Relaxed structures: P63/mmc MgMoN2(0001) on P63/mmc WSe2(0001)

4 cells of MgMoN2(0001) on 3 of WSe2(0001), with [11-20] along [1-100]; the film is strained by −1.7% and −1.7% in the plane and +0.8% along its normal. The learned potential PET-MAD placed the film on the substrate, for up to three pairs of terminations. DFT then relaxed up to 6 Å on each side of the interface, with the rest of the substrate held and the rest of the film rigid, and the same atoms of each slab alone.

The interface (20 Mg, 20 Mo, 40 N, 24 Se and 12 W atoms), relaxed in r2SCAN+rVV10:
116
Lattice="0 5.7146 0 -4.949 -2.8573 0 0 0 64.8" pbc="T T F"
Se -4.942 0.946 6.691
Se -1.643 0.946 6.691
Se -3.293 3.803 6.691
W -4.945 -0.959 8.355
W -3.296 1.898 8.355
W -1.646 4.755 8.355
Se -4.945 0.945 10.015
Se -1.646 0.945 10.015
Se -3.295 3.802 10.015
Se -1.65 -0.952 13.331
Se -3.299 1.905 13.331
Se 0 1.905 13.331
W -3.299 -1.905 14.998
W -1.65 0.952 14.998
W 0 3.81 14.998
Se -1.65 -0.952 16.664
Se -3.299 1.905 16.664
Se 0 1.905 16.664
Se -3.299 -1.905 19.873
Se -1.65 0.952 19.873
Se 0 3.81 19.873
W -1.65 -0.952 21.539
W -3.299 1.905 21.539
W 0 1.905 21.539
Se -3.299 -1.905 23.206
Se -1.65 0.952 23.206
Se 0 3.81 23.206
Se -1.663 -0.914 26.389
Se -3.329 1.931 26.422
Se -0.016 1.921 26.478
W -1.721 0.933 28.105
W -3.232 3.826 28.097
W -0.051 3.897 28.098
Se -0.003 1.913 29.732
Se -1.664 -0.92 29.838
Se -3.338 1.93 29.813
Mg -4.468 -2.313 32.084
Mg -4.469 0.544 32.077
N -0.348 1.975 33.234
N -0.346 4.829 33.225
N -2.858 0.541 33.293
N -2.856 3.407 33.293
Mo -3.652 -0.882 34.543
Mo -1.206 0.547 34.48
Mo -3.649 1.975 34.538
Mo -1.205 3.404 34.48
N -2.826 0.547 35.825
N -0.377 1.975 35.797
N -2.826 3.403 35.825
N -0.375 4.832 35.795
Mg -4.492 -2.311 37.13
Mg -2.008 -0.882 37.138
Mg -4.492 0.546 37.13
Mg -2.008 1.975 37.139
N -3.662 -0.882 38.495
N -1.188 0.547 38.495
N -3.662 1.975 38.495
N -1.188 3.404 38.495
Mo -2.839 0.546 39.796
Mo -0.364 1.975 39.796
Mo -2.839 3.404 39.796
Mo -0.364 4.832 39.796
N -3.663 -0.883 41.096
N -1.188 0.545 41.096
N -3.663 1.974 41.096
N -1.188 3.403 41.096
Mg -4.487 -2.311 42.441
Mg -2.012 -0.882 42.441
Mg -4.487 0.546 42.441
Mg -2.012 1.975 42.441
N -2.836 0.547 43.788
N -0.362 1.975 43.788
N -2.836 3.404 43.788
N -0.362 4.833 43.788
Mo -3.659 -0.883 45.087
Mo -1.184 0.545 45.087
Mo -3.659 1.974 45.087
Mo -1.184 3.403 45.087
N -2.836 0.546 46.387
N -0.361 1.974 46.387
N -2.836 3.403 46.387
N -0.361 4.832 46.387
Mg -4.486 -2.311 47.735
Mg -2.011 -0.882 47.735
Mg -4.486 0.546 47.735
Mg -2.011 1.975 47.735
N -3.662 -0.882 49.08
N -1.188 0.547 49.08
N -3.662 1.975 49.08
N -1.188 3.404 49.08
Mo -2.839 0.546 50.381
Mo -0.364 1.975 50.381
Mo -2.839 3.404 50.381
Mo -0.364 4.832 50.381
N -3.663 -0.883 51.681
N -1.188 0.545 51.681
N -3.663 1.974 51.681
N -1.188 3.403 51.681
Mg -4.481 -2.31 53.031
Mg -2.015 -0.882 53.034
Mg -4.481 0.547 53.031
Mg -2.015 1.976 53.034
N -0.348 1.975 54.34
N -0.348 4.832 54.34
N -2.846 0.545 54.38
N -2.846 3.402 54.38
Mo -1.171 0.542 55.628
Mo -1.171 3.399 55.628
Mo -3.671 -0.886 55.691
Mo -3.671 1.971 55.691
N -2.82 0.544 56.942
N -0.37 1.972 56.877
N -2.82 3.401 56.942
N -0.37 4.829 56.877
Mg -1.972 -0.884 58.14
Mg -1.972 1.974 58.14

The strained slab of P63/mmc MgMoN2(0001) alone (20 Mg, 20 Mo and 40 N atoms), relaxed in r2SCAN+rVV10:
80
Lattice="0 5.7146 0 -4.949 -2.8573 0 0 0 40.32" pbc="T T F"
Mg -4.457 -2.306 7.139
Mg -4.457 0.552 7.139
N -0.338 1.98 8.299
N -0.338 4.838 8.299
N -2.859 0.551 8.367
N -2.859 3.409 8.367
Mo -1.204 0.551 9.545
Mo -1.204 3.408 9.545
Mo -3.652 -0.878 9.607
Mo -3.652 1.98 9.607
N -2.825 0.551 10.896
N -0.377 1.98 10.865
N -2.825 3.409 10.896
N -0.377 4.837 10.865
Mg -4.492 -2.306 12.207
Mg -2.008 -0.877 12.216
Mg -4.492 0.551 12.207
Mg -2.008 1.98 12.216
N -3.663 -0.877 13.567
N -1.188 0.551 13.567
N -3.663 1.98 13.567
N -1.188 3.409 13.567
Mo -2.839 0.551 14.868
Mo -0.365 1.98 14.868
Mo -2.839 3.408 14.868
Mo -0.365 4.837 14.868
N -3.663 -0.878 16.168
N -1.189 0.55 16.168
N -3.663 1.979 16.168
N -1.189 3.408 16.168
Mg -4.487 -2.306 17.513
Mg -2.013 -0.878 17.513
Mg -4.487 0.551 17.513
Mg -2.013 1.98 17.513
N -2.837 0.551 18.86
N -0.362 1.98 18.86
N -2.837 3.409 18.86
N -0.362 4.838 18.86
Mo -3.659 -0.879 20.159
Mo -1.185 0.55 20.159
Mo -3.659 1.979 20.159
Mo -1.185 3.407 20.159
N -2.836 0.551 21.459
N -0.362 1.979 21.459
N -2.836 3.408 21.459
N -0.362 4.837 21.459
Mg -4.486 -2.306 22.806
Mg -2.012 -0.878 22.806
Mg -4.486 0.551 22.806
Mg -2.012 1.98 22.806
N -3.663 -0.877 24.151
N -1.188 0.551 24.151
N -3.663 1.98 24.151
N -1.188 3.409 24.151
Mo -2.839 0.551 25.452
Mo -0.365 1.98 25.452
Mo -2.839 3.408 25.452
Mo -0.365 4.837 25.452
N -3.663 -0.878 26.752
N -1.189 0.55 26.752
N -3.663 1.979 26.752
N -1.189 3.408 26.752
Mg -4.482 -2.305 28.102
Mg -2.015 -0.877 28.106
Mg -4.482 0.552 28.102
Mg -2.015 1.98 28.106
N -0.348 1.979 29.412
N -0.348 4.837 29.412
N -2.846 0.55 29.451
N -2.846 3.407 29.451
Mo -1.171 0.547 30.699
Mo -1.171 3.404 30.699
Mo -3.672 -0.881 30.763
Mo -3.672 1.976 30.763
N -0.371 1.977 31.949
N -0.371 4.834 31.949
N -2.821 0.548 32.013
N -2.821 3.406 32.013
Mg -1.973 -0.879 33.211
Mg -1.973 1.978 33.211
